Relaxed crystal structures

AlPO4 (I41), relaxed in r2SCAN:
{"group": "I4_1", "cell": {"a": 4.347, "c": 17.333}, "sites": [["Al", "4a", 0, 0, 0], ["P", "4a", 0, 0, 0.1376], ["O", "8b", 0.7975, 0.1798, 0.0793], ["O", "8b", 0.1742, 0.2254, 0.1904]]}
